Relaxed point defects in BAs (P63mc)

Each is one defect in a periodic cell, named by the atoms that it adds and removes. Nearby atoms may have rearranged, and its site needn't be the most stable one. Unless it was free, the lattice is the bulk crystal's, which may come from another functional.

One As vacancy (As35B36, charge -1, atomic moments summing to 1 μB), loosely relaxed in r2SCAN+rVV10:
71
Lattice="10.1012 0 0 5.0506 8.7479 0 0 0 11.073" pbc="T T T"
B 3.358 0.005 0.011
B 6.735 0.007 0.001
B 5.049 2.92 0.009
B 8.42 2.914 0.01
B 11.78 2.911 0.009
B 3.369 5.836 0.002
B 6.731 5.839 0.012
B 10.101 5.836 0.005
As 3.336 0.002 2.072
As 6.776 0.012 2.057
As 1.674 2.889 2.068
As 5.052 2.915 2.07
As 8.435 2.905 2.071
As 6.735 5.849 2.075
As 10.103 5.832 2.067
As 3.397 5.861 2.061
B 8.411 4.856 2.744
B 11.796 4.861 2.749
B 3.37 1.946 2.758
B 6.742 1.952 2.755
B 10.095 2.062 2.817
B 5.06 4.865 2.757
B 6.833 7.71 2.822
B 10.109 7.785 2.753
B 13.441 7.76 2.772
As 3.366 1.946 4.846
As 6.737 1.948 4.844
As 10.101 1.952 4.834
As 5.055 4.865 4.845
As 8.418 4.863 4.834
As 11.789 4.864 4.835
As 6.739 7.775 4.835
As 10.105 7.78 4.838
As 13.486 7.789 4.819
B 0.007 0.008 5.539
B 3.367 0.002 5.545
B 6.74 0.002 5.535
B 5.048 2.919 5.54
B 8.417 2.92 5.545
B 11.783 2.919 5.544
B 6.736 5.834 5.546
B 10.1 5.834 5.535
B 13.468 5.841 5.532
As 0.001 0 7.599
As 3.367 0.001 7.606
As 6.734 0 7.599
As 1.686 2.914 7.605
As 5.052 2.915 7.606
As 8.415 2.916 7.603
As 3.369 5.832 7.596
As 6.735 5.827 7.603
As 10.101 5.831 7.601
B 1.682 0.971 8.301
B 5.048 0.97 8.298
B 8.411 0.973 8.29
B 3.364 3.887 8.297
B 6.733 3.885 8.304
B 10.099 3.885 8.295
B 5.049 6.795 8.288
B 8.415 6.802 8.297
B 11.783 6.802 8.292
As 1.659 0.959 10.404
As 5.043 0.971 10.388
As 8.419 0.969 10.386
As 3.361 3.887 10.387
As 6.733 3.889 10.392
As 10.098 3.887 10.385
As 5.048 6.808 10.385
As 8.413 6.806 10.387
As 11.784 6.806 10.383
B 15.131 8.737 10.981

One As vacancy (As35B36, charge -2, atomic moments summing to 0.5 μB), relaxed in r2SCAN+rVV10:
71
Lattice="10.1012 0 0 5.0506 8.7479 0 0 0 11.073" pbc="T T T"
B 3.364 0.003 0.008
B 6.734 0.003 0.006
B 1.69 2.922 0.03
B 5.05 2.924 0.014
B 8.408 2.924 0.029
B 3.369 5.832 0.012
B 6.73 5.831 0.011
B 10.1 5.832 0.01
B 5.051 8.726 0.009
As 3.361 0.001 2.075
As 6.74 0.001 2.072
As 10.103 0.038 2.079
As 5.051 2.908 2.08
As 8.466 2.882 2.099
As 11.735 2.881 2.099
As 6.739 5.83 2.074
As 10.101 5.822 2.076
As 13.464 5.83 2.078
B 10.102 1.924 2.723
B 3.355 1.952 2.764
B 6.749 1.951 2.764
B 8.421 4.843 2.762
B 11.787 4.842 2.763
B 5.053 4.86 2.76
B 6.725 7.781 2.76
B 10.103 7.777 2.756
B 13.481 7.782 2.758
As 3.326 1.949 4.845
As 6.774 1.952 4.843
As 8.425 4.848 4.847
As 11.769 4.841 4.845
As 5.053 4.867 4.848
As 6.716 7.804 4.847
As 10.104 7.783 4.847
As 13.496 7.822 4.841
B 3.361 0.007 5.537
B 6.74 0.01 5.536
B 5.05 2.91 5.528
B 6.746 5.85 5.526
B 10.099 5.834 5.537
B 13.46 5.853 5.528
B 1.73 2.959 5.596
B 8.362 2.972 5.578
B 5.062 8.705 5.563
As 3.365 0.001 7.601
As 6.739 0.002 7.6
As 10.105 0.012 7.579
As 5.052 2.919 7.596
As 8.425 2.915 7.59
As 11.783 2.917 7.601
As 3.372 5.832 7.594
As 6.733 5.83 7.593
As 10.102 5.826 7.602
B 1.681 0.974 8.3
B 5.049 0.971 8.293
B 8.42 0.974 8.296
B 3.375 3.892 8.309
B 6.728 3.888 8.303
B 10.098 3.883 8.306
B 5.049 6.801 8.292
B 8.415 6.801 8.295
B 11.784 6.802 8.293
As 1.674 0.973 10.391
As 5.047 0.975 10.383
As 8.422 0.973 10.389
As 3.371 3.89 10.386
As 6.728 3.887 10.383
As 10.097 3.88 10.396
As 5.047 6.797 10.371
As 8.413 6.801 10.385
As 11.783 6.801 10.384

One B vacancy (As36B35, charge -3), loosely relaxed in r2SCAN+rVV10:
71
Lattice="10.1012 0 0 5.0506 8.7479 0 0 0 11.073" pbc="T T T"
B 5.052 2.924 -0.001
As 10.099 0.004 1.94
As 5.053 2.919 2.065
As 8.428 2.903 2.054
As 11.778 2.907 2.056
As 10.097 5.831 2.058
As 13.469 5.847 2.055
As 6.727 5.851 2.052
As 8.407 8.747 2.056
As 11.794 8.742 2.057
B 8.408 4.859 2.746
B 11.791 4.86 2.748
B 10.101 7.785 2.749
B 3.369 1.948 2.755
B 6.739 1.944 2.755
B 10.106 1.913 2.764
B 5.051 4.871 2.753
B 6.708 7.802 2.762
B 13.495 7.796 2.764
As 3.365 1.948 4.847
As 6.737 1.946 4.848
As 10.102 1.948 4.845
As 5.05 4.869 4.846
As 8.413 4.864 4.839
As 11.786 4.866 4.838
As 6.734 7.783 4.842
As 10.099 7.781 4.839
As 13.47 7.782 4.845
B 5.048 2.921 5.549
B 10.096 5.835 5.542
B 3.366 0 5.55
B 10.1 0.006 5.558
B 8.418 2.922 5.554
B 11.78 2.925 5.551
B 6.734 5.839 5.552
B 13.46 5.838 5.551
B 11.78 8.746 5.552
As 3.364 0.007 7.612
As 6.738 0.005 7.615
As 1.689 2.906 7.614
As 5.052 2.915 7.619
As 8.412 2.902 7.617
As 3.373 5.831 7.612
As 6.724 5.831 7.613
As 10.097 5.827 7.61
As 5.052 8.745 7.613
B 1.696 0.977 8.32
B 5.05 0.966 8.311
B 8.402 0.971 8.327
B 3.361 3.887 8.309
B 6.735 3.886 8.311
B 10.097 3.878 8.301
B 5.045 6.788 8.318
B 8.41 6.805 8.3
B 11.781 6.801 8.3
As 1.618 0.937 10.414
As 8.492 0.904 10.424
As 5.052 0.967 10.396
As 3.359 3.901 10.395
As 6.741 3.897 10.397
As 10.096 3.866 10.393
As 8.395 6.815 10.392
As 11.783 6.807 10.392
As 5.031 6.917 10.412
B 6.684 5.846 11.049
B 3.359 0.037 11.055
B 6.738 0.03 11.057
B 1.707 2.901 11.056
B 8.397 2.878 11.054
B 3.395 5.838 11.055
B 10.089 5.829 11.062

One B vacancy (As36B35, charge -2, atomic moments summing to 0.6 μB), relaxed in r2SCAN+rVV10:
71
Lattice="10.1012 0 0 5.0506 8.7479 0 0 0 11.073" pbc="T T T"
B 3.337 0.001 0.004
B 5.046 2.919 0.005
B 11.771 2.899 0.001
As 10.096 0.005 1.965
As 5.049 2.916 2.068
As 8.425 2.907 2.06
As 11.771 2.905 2.069
As 6.728 5.845 2.057
As 10.099 5.832 2.062
As 13.472 5.846 2.061
As 8.4 8.742 2.07
As 11.796 8.744 2.065
B 8.411 4.86 2.748
B 11.791 4.86 2.75
B 3.365 1.946 2.756
B 6.737 1.946 2.757
B 10.098 1.916 2.776
B 5.051 4.866 2.756
B 6.705 7.793 2.772
B 10.101 7.783 2.75
B 13.494 7.794 2.772
As 3.364 1.947 4.848
As 6.736 1.947 4.848
As 5.05 4.867 4.846
As 8.415 4.865 4.838
As 11.786 4.865 4.84
As 6.732 7.779 4.848
As 10.1 7.782 4.841
As 10.098 1.949 4.851
As 13.468 7.78 4.85
B 3.364 0 5.548
B 5.047 2.92 5.545
B 11.778 2.923 5.549
B 6.736 5.835 5.548
B 10.098 5.837 5.538
B 6.73 0.001 5.552
B 10.098 0.004 5.555
B 8.416 2.925 5.55
B 13.462 5.835 5.551
As 3.368 -0.001 7.607
As 6.737 0.005 7.614
As 1.684 2.915 7.609
As 5.051 2.915 7.612
As 8.413 2.912 7.609
As 3.374 5.831 7.612
As 6.729 5.827 7.605
As 10.102 5.832 7.605
As 15.145 8.74 7.606
B 1.69 0.976 8.297
B 5.049 0.97 8.307
B 8.404 0.984 8.315
B 3.362 3.886 8.307
B 6.732 3.885 8.308
B 10.096 3.886 8.299
B 5.055 6.782 8.312
B 8.413 6.8 8.298
B 11.785 6.804 8.3
As 1.647 0.96 10.366
As 5.05 0.971 10.388
As 8.495 0.958 10.399
As 3.361 3.892 10.39
As 6.734 3.892 10.391
As 10.089 3.884 10.389
As 8.402 6.798 10.388
As 11.793 6.81 10.389
As 5.067 6.892 10.397
B 6.758 0.017 11.071
B 8.391 2.9 11.062
B 3.393 5.844 11.067
B 6.695 5.828 11.057
B 10.1 5.838 11.07

One interstitial As atom (As37B36, charge +1), loosely relaxed in r2SCAN+rVV10:
73
Lattice="10.1012 0 0 5.0506 8.7479 0 0 0 11.073" pbc="T T T"
B 5.074 2.909 0.015
B 3.378 5.828 0.01
B 6.753 5.818 0.004
B 10.115 5.832 -0.001
B 8.439 8.741 0.002
As 1.756 2.957 1.911
As 5.04 8.615 1.867
As 8.4 2.909 2.032
As 5.083 2.908 2.063
As 3.378 5.814 2.067
As 6.753 5.799 2.053
As 10.113 5.827 2.059
As 8.44 8.737 2.066
As 11.793 8.737 2.057
B 10.083 1.882 2.328
B 11.788 4.848 2.74
B 6.753 7.74 2.734
B 13.473 7.765 2.729
B 3.403 1.95 2.752
B 6.756 1.931 2.755
B 5.071 4.849 2.757
B 8.446 4.842 2.753
B 10.12 7.768 2.754
As 0.936 1.373 3.891
As 6.734 1.942 4.837
As 5.069 4.856 4.841
As 8.429 4.875 4.84
As 11.798 4.865 4.836
As 10.126 7.773 4.835
As 13.48 7.785 4.823
As 3.438 1.969 4.866
As 6.772 7.715 4.852
B 6.748 0.001 5.536
B 3.383 5.834 5.523
B 10.114 5.834 5.541
B 8.447 8.744 5.534
B 5.094 2.93 5.558
B 8.263 3.004 5.621
B 6.741 5.8 5.558
B 5.051 8.656 5.627
As 9.997 2.063 5.698
B 1.799 2.995 5.681
As 5.077 2.917 7.616
As 3.383 5.83 7.586
As 6.75 5.819 7.61
As 10.117 5.831 7.602
As 8.444 8.739 7.596
As 11.798 8.74 7.597
As 1.774 2.956 7.705
As 8.352 2.959 7.692
As 5.071 8.698 7.679
B 1.723 0.964 8.286
B 5.067 0.968 8.29
B 8.413 0.969 8.292
B 3.443 3.916 8.326
B 10.109 3.897 8.299
B 5.062 6.751 8.291
B 8.428 6.797 8.291
B 11.802 6.796 8.288
B 6.702 3.907 8.356
As 5.063 6.739 10.341
As 1.713 0.949 10.353
As 5.064 0.967 10.378
As 8.419 0.96 10.366
As 3.422 3.902 10.372
As 6.734 3.886 10.397
As 10.107 3.893 10.373
As 8.429 6.796 10.379
As 11.797 6.796 10.377
B 5.066 8.681 10.936
B 1.728 2.925 10.965
B 8.417 2.917 11.053
B 11.795 8.741 11.07

One interstitial As atom (As37B36, charge +3), loosely relaxed in r2SCAN+rVV10:
73
Lattice="10.1012 0 0 5.0506 8.7479 0 0 0 11.073" pbc="T T T"
B 10.108 5.837 0.005
B 13.466 5.838 0.007
B 11.788 8.744 0.007
As 5.103 2.939 2.044
As 8.372 2.934 2.049
As 11.792 3.059 1.977
As 6.734 5.773 2.037
As 8.548 8.672 1.984
As 15.047 8.674 1.977
As 3.375 5.831 2.066
As 10.103 5.827 2.064
As 11.796 8.747 2.066
B 6.74 1.934 2.78
B 3.433 1.972 2.762
B 10.039 1.987 2.756
B 5.047 4.861 2.778
B 8.431 4.862 2.779
B 11.796 4.921 2.799
B 6.753 7.702 2.752
B 10.163 7.751 2.793
B 13.432 7.752 2.793
As 1.671 0.977 3.454
As 6.735 1.941 4.861
As 5.051 4.863 4.858
As 8.427 4.867 4.859
As 11.793 4.883 4.869
As 10.126 7.772 4.864
As 13.465 7.774 4.864
As 3.453 1.993 4.954
As 10.021 2.006 4.964
As 6.746 7.676 4.952
B 6.74 0.004 5.56
B 5.119 2.954 5.59
B 8.342 2.958 5.593
B 11.789 2.956 5.576
B 3.375 5.837 5.559
B 6.731 5.754 5.587
B 10.102 5.835 5.56
B 8.45 8.731 5.575
B 15.133 8.738 5.571
As 1.688 2.92 7.633
As 5.065 2.919 7.638
As 8.41 2.919 7.638
As 3.369 5.832 7.614
As 6.738 5.818 7.636
As 10.107 5.831 7.614
As 5.053 8.743 7.631
As 8.428 8.742 7.633
As 11.79 8.742 7.615
B 1.687 0.969 8.291
B 5.06 0.969 8.297
B 8.413 0.969 8.292
B 3.373 3.892 8.292
B 6.736 3.886 8.323
B 10.097 3.891 8.292
B 5.05 6.794 8.294
B 8.421 6.793 8.295
B 11.786 6.8 8.3
As 1.688 0.972 10.374
As 5.065 0.973 10.376
As 8.407 0.974 10.374
As 3.378 3.899 10.372
As 6.735 3.885 10.387
As 10.091 3.898 10.37
As 5.048 6.79 10.374
As 8.422 6.789 10.373
As 11.785 6.803 10.383
B 0.002 0 11.016
B 11.787 2.925 11.016
B 8.426 8.745 11.022
B 5.052 2.917 11.067
B 8.421 2.916 11.068
B 6.736 5.833 11.065

One interstitial As atom (As37B36, charge -1), loosely relaxed in r2SCAN+rVV10:
73
Lattice="10.1012 0 0 5.0506 8.7479 0 0 0 11.073" pbc="T T T"
B 9.971 0.009 0.025
B 8.368 2.928 0.027
B 11.704 2.976 0.046
B 6.718 5.837 0.041
B 10.098 5.879 0.039
B 3.408 5.864 0.079
B 3.028 0.036 0.23
B 4.977 3.096 0.164
As 6.673 0.033 2.038
As 10.053 0.011 2.08
As 8.391 2.929 2.09
As 11.746 2.943 2.106
As 6.707 5.843 2.105
As 13.464 5.847 2.108
As 10.084 5.853 2.094
As 3.266 0.014 2.196
As 5.015 2.973 2.161
B 13.433 7.795 2.74
B 3.327 1.983 2.824
B 6.705 1.973 2.77
B 10.072 1.958 2.791
B 5.042 4.898 2.845
B 8.401 4.881 2.787
B 11.77 4.889 2.799
B 6.661 7.769 2.834
B 10.053 7.8 2.764
As 10.102 7.79 4.847
As 13.501 7.769 4.793
As 3.354 1.973 4.899
As 6.738 1.954 4.851
As 10.097 1.961 4.884
As 5.058 4.879 4.896
As 8.415 4.882 4.882
As 11.781 4.88 4.889
As 6.705 7.777 4.889
B 11.849 8.724 5.426
B 3.34 0.007 5.534
B 10.089 0.01 5.568
B 5.053 2.937 5.575
B 8.41 2.935 5.571
B 11.774 2.938 5.602
B 6.728 5.842 5.603
B 13.475 5.847 5.56
B 10.096 5.857 5.586
As 11.922 8.706 7.424
As 0.022 0.007 7.628
As 3.382 0.015 7.573
As 5.087 2.908 7.636
As 8.426 2.933 7.637
As 3.399 5.824 7.613
As 1.691 2.931 7.672
As 6.747 5.842 7.662
As 10.109 5.86 7.661
B 5.208 0.901 7.989
B 8.444 0.979 8.288
B 6.737 3.893 8.346
B 10.097 3.911 8.337
B 5.053 6.811 8.33
B 11.829 6.795 8.313
B 1.7 0.982 8.353
B 3.392 3.887 8.352
B 8.42 6.842 8.358
As 5.364 0.007 9.759
As 1.464 0.99 10.443
As 8.379 0.985 10.376
As 6.681 3.887 10.433
As 10.031 3.935 10.423
As 3.312 4.021 10.441
As 11.886 6.736 10.445
As 5.039 6.818 10.421
As 4.029 1.556 10.454
As 8.384 6.879 10.455
B 11.891 8.691 11.063

One interstitial As atom (As37B36, charge -3), loosely relaxed in r2SCAN+rVV10:
73
Lattice="10.1012 0 0 5.0506 8.7479 0 0 0 11.073" pbc="T T T"
B 8.47 2.876 0.023
B 6.77 5.809 -0.001
B 8.46 8.734 0.006
B 11.823 8.734 0.019
As 4.878 7.82 1.788
As 1.943 3.129 1.934
As 5.1 2.964 2.042
As 13.471 5.84 1.991
As 6.795 0.072 2.092
As 8.411 2.894 2.092
As 6.808 5.778 2.07
As 10.14 5.824 2.055
As 8.54 8.738 2.059
As 1.059 1.157 2.515
B 3.494 1.997 2.707
B 6.687 2.04 2.715
B 8.494 4.819 2.743
B 5.065 4.865 2.703
B 11.807 4.907 2.727
B 6.809 7.747 2.741
B 10.219 7.776 2.747
B 13.681 8.723 2.99
B 9.349 1.506 3.155
As 3.34 1.974 4.777
As 6.708 1.989 4.823
As 5.058 4.88 4.796
As 8.431 4.869 4.834
As 11.795 4.883 4.787
As 6.728 7.801 4.818
As 10.127 7.794 4.825
As 13.499 7.87 4.843
As 9.969 1.978 4.999
B 3.366 0.022 5.494
B 6.74 0.038 5.543
B 5.029 2.937 5.517
B 11.737 2.932 5.481
B 6.744 5.848 5.51
B 10.115 5.845 5.519
B 13.472 5.882 5.453
B 10.11 0.023 5.633
B 8.335 2.97 5.648
As 3.373 5.829 7.518
As 3.369 0.006 7.583
As 6.739 0.009 7.597
As 1.681 2.897 7.568
As 5.062 2.913 7.571
As 6.752 5.806 7.566
As 10.114 5.829 7.584
As 5.077 8.716 7.648
As 8.385 2.925 7.658
B 3.373 3.876 8.205
B 5.061 6.74 8.237
B 1.692 0.958 8.343
B 5.055 0.97 8.291
B 8.425 0.959 8.312
B 6.721 3.882 8.332
B 10.099 3.885 8.291
B 8.423 6.8 8.274
B 11.798 6.801 8.272
As 3.402 3.861 10.258
As 5.058 6.69 10.283
As 8.455 0.931 10.393
As 5.077 0.961 10.384
As 6.767 3.869 10.396
As 10.133 3.879 10.379
As 8.437 6.794 10.367
As 11.821 6.781 10.369
As 1.684 0.955 10.464
B 1.761 2.951 10.995
B 3.384 5.736 11.011
B 5.053 8.619 11.001
B 5.074 2.917 11.052
B 10.127 5.828 11.06

One interstitial As atom (As37B36, charge -2, atomic moments summing to 0.5 μB), loosely relaxed in r2SCAN+rVV10:
73
Lattice="10.1012 0 0 5.0506 8.7479 0 0 0 11.073" pbc="T T T"
B 8.469 2.878 0.025
B 8.46 8.729 0
B 11.82 8.735 0.017
As 4.869 7.875 1.803
As 1.943 3.111 1.919
As 5.097 2.952 2.036
As 3.416 5.825 1.965
As 10.15 5.825 2.049
As 6.783 0.079 2.088
As 8.404 2.897 2.095
As 6.822 5.769 2.068
As 8.538 8.725 2.053
As 1.044 1.168 2.622
B 3.493 1.981 2.707
B 6.681 2.036 2.721
B 8.506 4.819 2.748
B 5.084 4.852 2.704
B 11.829 4.916 2.721
B 6.807 7.74 2.749
B 10.214 7.773 2.746
B 13.655 8.735 3.009
B 9.317 1.52 3.19
As 3.339 1.97 4.783
As 6.703 1.989 4.828
As 5.056 4.877 4.794
As 8.432 4.872 4.837
As 11.796 4.883 4.788
As 6.725 7.797 4.829
As 10.125 7.795 4.825
As 13.494 7.868 4.853
As 9.956 1.987 5.032
B 3.366 0.019 5.493
B 6.736 0.039 5.545
B 5.024 2.936 5.516
B 11.737 2.934 5.485
B 6.74 5.842 5.506
B 10.116 5.847 5.517
B 13.471 5.876 5.452
B 10.108 0.021 5.637
B 8.324 2.98 5.658
As 3.374 5.83 7.518
As 3.374 0.002 7.577
As 6.739 0.01 7.597
As 1.682 2.902 7.567
As 5.062 2.912 7.568
As 6.755 5.806 7.562
As 10.118 5.828 7.58
As 5.073 8.719 7.649
As 8.382 2.93 7.665
B 3.377 3.878 8.2
B 5.067 6.744 8.227
B 1.697 0.956 8.321
B 5.055 0.97 8.286
B 8.422 0.963 8.311
B 6.719 3.885 8.331
B 10.101 3.886 8.288
B 8.427 6.798 8.266
B 11.8 6.802 8.268
As 3.403 3.855 10.251
As 5.073 6.699 10.269
As 1.691 0.944 10.432
As 8.448 0.937 10.389
As 5.078 0.96 10.375
As 6.766 3.867 10.395
As 10.132 3.875 10.374
As 8.444 6.789 10.358
As 11.822 6.783 10.363
B 1.753 2.938 10.986
B 5.074 2.913 11.049
B 3.394 5.742 10.993
B 5.048 8.627 10.991
B 6.775 5.808 11.069
B 10.132 5.826 11.057

One interstitial B atom (As36B37, charge +2, atomic moments summing to 0.6 μB), loosely relaxed in r2SCAN+rVV10:
73
Lattice="10.1012 0 0 5.0506 8.7479 0 0 0 11.073" pbc="T T T"
B 5.045 2.911 0.014
B 8.431 2.91 0.016
B 6.735 5.839 0.016
B 10.107 5.836 0.014
B 13.467 5.836 0.014
B 11.787 8.744 0.017
As 11.798 3.026 1.993
As 8.51 8.69 2.003
As 15.07 8.687 2.006
As 5.067 2.918 2.072
As 8.422 2.912 2.077
As 3.374 5.829 2.075
As 6.74 5.825 2.07
As 10.101 5.827 2.075
As 11.791 8.746 2.077
B 3.299 1.9 2.813
B 6.746 1.932 2.789
B 10.201 1.874 2.817
B 5.049 4.865 2.786
B 8.434 4.861 2.789
B 11.793 4.91 2.817
B 10.148 7.757 2.814
B 13.433 7.753 2.808
B 6.73 7.878 2.806
B 1.714 1.013 2.972
As 3.371 1.948 4.912
As 6.737 1.943 4.871
As 10.102 1.951 4.915
As 5.054 4.864 4.867
As 8.424 4.865 4.869
As 11.79 4.87 4.885
As 6.737 7.785 4.905
As 10.109 7.776 4.883
As 13.47 7.777 4.88
B 6.736 0.002 5.564
B 10.097 0.001 5.571
B 5.07 2.928 5.558
B 8.401 2.927 5.56
B 11.785 2.926 5.571
B 3.373 5.834 5.562
B 6.735 5.819 5.554
B 10.101 5.833 5.565
B 8.425 8.747 5.571
As 1.687 2.919 7.628
As 5.056 2.912 7.622
As 8.422 2.911 7.62
As 3.371 5.831 7.618
As 6.739 5.831 7.622
As 10.106 5.83 7.621
As 5.05 8.742 7.628
As 8.426 8.742 7.629
As 11.79 8.743 7.62
B 1.684 0.968 8.296
B 5.056 0.967 8.301
B 8.415 0.968 8.301
B 3.372 3.888 8.296
B 6.739 3.883 8.307
B 10.099 3.887 8.298
B 5.052 6.795 8.301
B 8.421 6.796 8.302
B 11.787 6.8 8.306
As 1.685 0.97 10.38
As 5.061 0.972 10.381
As 8.409 0.971 10.382
As 3.377 3.895 10.376
As 6.734 3.885 10.407
As 10.093 3.895 10.377
As 5.049 6.793 10.382
As 8.42 6.791 10.382
As 11.785 6.803 10.389
B 11.788 2.925 11.031
B 5.049 8.745 11.041
B 8.424 8.746 11.038

As in place of one B atom (As37B35, charge +2), loosely relaxed in r2SCAN+rVV10:
72
Lattice="10.1012 0 0 5.0506 8.7479 0 0 0 11.073" pbc="T T T"
B 3.374 0 0.003
B 6.731 0.002 0.003
B 5.046 2.915 0.003
B 6.737 5.837 0.001
B 10.101 5.845 0.003
B 13.462 5.835 0.002
As 1.864 3.022 1.982
As 8.222 3.049 1.979
As 5.066 8.501 1.98
As 6.74 0.002 2.06
As 5.048 2.915 2.066
As 3.366 5.823 2.065
As 6.732 5.826 2.065
As 10.106 5.845 2.06
As 8.43 8.745 2.059
B 3.399 1.934 2.77
B 6.702 1.944 2.771
As 10.086 1.929 2.783
B 5.051 4.858 2.769
B 8.425 4.906 2.78
B 11.789 4.895 2.772
B 13.45 7.748 2.771
B 6.777 7.757 2.779
B 10.113 7.785 2.768
As 3.373 1.944 4.853
As 6.73 1.948 4.855
As 5.052 4.863 4.851
As 8.421 4.873 4.861
As 11.785 4.871 4.855
As 6.744 7.776 4.86
As 10.106 7.783 4.851
As 13.467 7.776 4.855
As 10.102 1.948 5.122
B 3.37 0.003 5.546
B 6.734 0.004 5.544
B 5.048 2.923 5.542
B 3.369 5.832 5.543
B 6.729 5.832 5.545
B 10.102 5.841 5.546
B 1.718 2.94 5.579
B 8.379 2.943 5.582
B 5.052 8.707 5.583
As 1.696 2.921 7.638
As 5.05 2.913 7.599
As 8.406 2.923 7.639
As 3.366 5.83 7.6
As 6.738 5.831 7.601
As 10.103 5.837 7.606
As 5.053 8.726 7.641
As 8.424 8.745 7.607
As 11.785 8.746 7.605
B 1.688 0.964 8.297
B 5.05 0.971 8.292
B 8.413 0.966 8.298
B 3.376 3.892 8.288
B 6.716 3.894 8.286
B 10.099 3.895 8.295
B 5.049 6.78 8.29
B 8.415 6.801 8.292
B 11.785 6.803 8.292
As 1.693 0.964 10.38
As 5.049 0.973 10.377
As 8.407 0.968 10.382
As 3.379 3.896 10.361
As 6.709 3.899 10.357
As 10.097 3.906 10.377
As 5.047 6.778 10.359
As 8.416 6.805 10.377
As 11.783 6.806 10.377
B 1.688 2.925 11.026
B 8.404 2.932 11.022
B 5.053 8.733 11.024

As in place of one B atom (As37B35, charge +1, atomic moments summing to 0.5 μB), loosely relaxed in r2SCAN+rVV10:
72
Lattice="10.1012 0 0 5.0506 8.7479 0 0 0 11.073" pbc="T T T"
B 3.371 0.003 0.004
B 6.731 0.002 0.004
B 5.049 2.918 0.006
B 6.737 5.837 0.005
B 10.101 5.842 0.003
B 13.465 5.836 0.005
As 8.22 3.03 1.986
As 1.914 3.051 1.962
As 5.048 8.475 1.96
As 3.372 0.004 2.063
As 6.735 0.001 2.063
As 5.053 2.913 2.071
As 6.741 5.83 2.071
As 10.108 5.837 2.062
As 13.465 5.831 2.07
B 3.407 1.943 2.764
B 6.708 1.946 2.766
As 10.114 1.919 2.796
B 5.054 4.862 2.764
B 8.424 4.893 2.773
B 11.797 4.896 2.763
B 13.45 7.749 2.767
B 6.766 7.758 2.773
B 10.106 7.782 2.758
As 3.366 1.949 4.847
As 5.051 4.864 4.847
As 11.788 4.864 4.848
As 10.104 7.782 4.843
As 13.471 7.777 4.849
As 6.73 1.953 4.851
As 8.417 4.869 4.858
As 6.735 7.781 4.856
As 10.085 1.952 5.187
B 3.367 0.004 5.539
B 6.734 0.005 5.537
B 5.044 2.92 5.538
B 6.729 5.835 5.542
B 10.101 5.839 5.54
B 13.465 5.834 5.537
B 1.709 2.938 5.584
B 8.369 2.948 5.599
B 5.047 8.708 5.594
As 6.734 0 7.602
As 1.702 2.925 7.638
As 5.05 2.915 7.596
As 8.394 2.93 7.648
As 3.365 5.83 7.594
As 6.735 5.83 7.599
As 10.101 5.833 7.603
As 5.051 8.719 7.645
As 8.42 8.747 7.602
B 1.685 0.965 8.297
B 5.049 0.971 8.291
B 8.411 0.967 8.299
B 3.386 3.896 8.287
B 6.708 3.896 8.298
B 10.098 3.892 8.298
B 5.046 6.771 8.29
B 8.414 6.802 8.291
B 11.784 6.802 8.29
As 1.689 0.969 10.381
As 5.049 0.974 10.38
As 8.41 0.968 10.383
As 3.386 3.9 10.354
As 6.713 3.899 10.363
As 10.101 3.898 10.382
As 5.049 6.775 10.356
As 8.415 6.805 10.38
As 11.784 6.805 10.379
B 1.706 2.934 11.021
B 8.403 2.931 11.031
B 5.052 8.723 11.019
